Relaxed point defects in ZrHfN2IBr (P2)

Each is one defect in a periodic cell, named by the atoms that it adds and removes. Nearby atoms may have rearranged, and its site needn't be the most stable one. Unless it was free, the lattice is the bulk crystal's, which may come from another functional.

C in place of one N atom (Br8CHf8I8N15Zr8, charge -1), loosely relaxed in r2SCAN+rVV10:
48
Lattice="-7.2934 0 8.18 7.2964 0 8.1954 -7.2949 9.2429 -0.0077" pbc="T T T"
N -1.848 0.281 2.043
I -5.471 6.062 2.037
Zr -7.308 8.392 2.026
Hf -1.821 0.828 4.095
Hf 1.824 0.83 4.088
Br -0.002 2.893 4.108
I -3.635 3.144 4.084
N -7.294 8.991 4.059
N -3.647 8.958 4.087
N -1.854 0.25 6.11
N -5.448 0.277 6.131
N 1.854 0.282 6.112
I -9.112 6.044 6.093
I -1.799 6.062 6.129
Br -5.456 6.294 6.121
Hf -10.945 8.38 6.124
Zr -7.284 8.365 6.139
Hf -3.672 8.383 6.134
Zr -5.432 0.877 8.184
Zr -1.811 0.863 8.177
Zr 1.815 0.858 8.193
Zr 5.432 0.881 8.184
Br -3.665 2.978 8.18
Br 3.653 2.986 8.185
I -7.293 3.207 8.194
I 0.02 3.204 8.206
N -10.944 8.927 8.173
N -3.641 8.926 8.181
C -7.294 8.958 8.176
N -0.001 9.026 8.184
N -5.447 0.247 10.226
Br -9.143 6.295 10.233
Br -1.841 6.313 10.213
Hf -10.919 8.383 10.222
Zr -7.304 8.365 10.214
Hf -3.645 8.388 10.23
N -1.853 0.281 10.256
N 1.855 0.255 10.261
I -5.445 6.046 10.256
Hf -1.821 0.826 12.282
Hf 1.824 0.831 12.276
Br -0.003 2.891 12.293
I -3.631 3.146 12.27
N -7.291 8.989 12.294
N -3.646 8.962 12.276
N -1.845 0.247 14.323
Br -5.476 6.307 14.332
Zr -7.283 8.392 14.329

C in place of one N atom (Br8CHf8I8N15Zr8, charge +1), loosely relaxed in r2SCAN+rVV10:
48
Lattice="-7.2934 0 8.18 7.2964 0 8.1954 -7.2949 9.2429 -0.0077" pbc="T T T"
N -1.863 0.262 2.053
Zr -7.33 8.36 2.056
I -5.572 6.039 2.201
Br -0.052 2.863 3.953
Hf -1.831 0.798 4.085
Hf 1.792 0.859 4.051
N -7.292 8.967 4.112
N -3.659 8.955 4.085
I -3.695 3.114 4.201
I -9.058 6.123 6.005
I -1.804 6.089 5.978
N -5.448 0.322 6.132
N 1.889 0.41 6.082
Hf -3.632 8.414 6.118
N -1.799 0.246 6.21
Hf -10.924 8.396 6.158
Br -5.399 6.378 6.263
Zr -7.197 8.457 6.286
Zr 2.02 1.154 7.984
I -7.184 3.247 8.021
I -0.004 3.275 8.09
N -3.601 9.083 8.145
Zr -5.437 0.896 8.222
Zr 5.514 0.943 8.2
N -10.938 8.939 8.184
N 0.015 9.031 8.206
Zr -1.827 0.887 8.287
Br -3.589 2.949 8.39
Br 3.805 3.133 8.377
C -6.83 8.953 8.493
N 1.432 0.013 9.717
Br -9.292 6.136 10.045
Br -1.936 6.35 9.976
Hf -3.702 8.361 10.115
N -5.463 0.213 10.225
Hf -10.989 8.313 10.238
N -1.854 0.146 10.268
I -5.46 5.967 10.425
Zr -7.478 8.075 10.407
Br -0.024 2.84 12.125
N -3.756 8.977 12.177
Hf -1.833 0.818 12.284
N -7.272 8.904 12.312
Hf 1.766 0.821 12.382
I -3.63 3.129 12.38
N -1.801 0.265 14.314
Zr -7.289 8.349 14.38
Br -5.417 6.336 14.493

C in place of one N atom (Br8CHf8I8N15Zr8, charge +3), loosely relaxed in r2SCAN+rVV10:
48
Lattice="-7.2934 0 8.18 7.2964 0 8.1954 -7.2949 9.2429 -0.0077" pbc="T T T"
Zr -7.3 8.337 2.023
N -1.829 0.25 2.055
I -5.554 6.017 2.304
Br -0.023 2.864 3.884
Hf 1.845 0.878 4.049
Hf -1.854 0.86 4.074
N -7.297 8.969 4.094
N -3.655 8.958 4.1
I -3.697 3.137 4.325
I -9.058 6.111 5.848
I -1.807 6.103 5.872
Zr -7.256 8.408 6.035
N 1.856 0.342 6.094
Hf -10.93 8.359 6.146
Hf -3.616 8.395 6.135
N -1.798 0.222 6.185
N -5.435 0.312 6.164
Br -5.429 6.426 6.573
Zr 2.035 1.219 7.917
I -7.185 3.243 7.963
I -0.036 3.252 7.975
Zr -5.439 0.909 8.239
Zr 5.531 0.967 8.176
N -10.939 8.925 8.183
N 0.019 9.032 8.202
N -3.612 9.101 8.179
Zr -1.904 0.86 8.274
Br 3.781 3.151 8.407
Br -3.584 2.915 8.507
C -6.933 9.108 8.632
N -5.976 9.211 9.531
Br -1.896 6.324 9.885
Br -9.287 6.106 9.979
Hf -3.546 8.336 10.129
N -5.459 0.203 10.241
N -1.86 0.127 10.276
Hf -10.991 8.284 10.265
I -5.413 5.993 10.543
Zr -7.514 7.993 10.487
Br -0.018 2.839 11.955
N -3.759 9.026 12.164
Hf -1.822 0.84 12.279
N -7.238 8.95 12.297
Hf 1.801 0.889 12.479
I -3.632 3.122 12.491
N -1.798 0.26 14.32
Zr -7.288 8.338 14.377
Br -5.425 6.33 14.575

C in place of one N atom (Br8CHf8I8N15Zr8, charge +2, atomic moments summing to 0.6 μB), loosely relaxed in r2SCAN+rVV10:
48
Lattice="-7.2934 0 8.18 7.2964 0 8.1954 -7.2949 9.2429 -0.0077" pbc="T T T"
Zr -7.302 8.347 2.045
N -1.841 0.245 2.057
I -5.552 6.017 2.266
Br -0.034 2.852 3.911
Hf -1.835 0.828 4.084
Hf 1.833 0.865 4.057
N -7.287 8.967 4.111
N -3.645 8.952 4.101
I -3.676 3.138 4.292
I -9.045 6.113 5.905
I -1.787 6.093 5.912
N 1.885 0.355 6.085
Zr -7.22 8.423 6.139
Hf -3.611 8.396 6.127
N -1.795 0.23 6.192
N -5.428 0.323 6.164
Hf -10.917 8.375 6.166
Br -5.412 6.382 6.428
Zr 2.025 1.18 7.945
I -7.176 3.243 7.999
I -0.013 3.273 8
Zr -5.418 0.901 8.246
Zr 5.531 0.954 8.193
N -10.924 8.922 8.192
N 0.027 9.031 8.212
N -3.605 9.094 8.169
Zr -1.825 0.86 8.284
Br 3.782 3.134 8.422
Br -3.566 2.922 8.49
C -6.94 9.041 8.515
N 1.299 0.015 9.568
Br -1.908 6.346 9.926
Br -9.277 6.125 9.998
Hf -3.607 8.347 10.124
N -5.449 0.201 10.243
N -1.857 0.142 10.292
Hf -10.973 8.292 10.258
Zr -7.493 8.053 10.448
I -5.434 5.998 10.512
Br -0.012 2.856 12.052
N -3.759 9.014 12.168
Hf -1.817 0.836 12.29
N -7.239 8.941 12.312
Hf 1.795 0.872 12.46
I -3.638 3.114 12.472
N -1.791 0.258 14.327
Zr -7.279 8.346 14.386
Br -5.411 6.339 14.551
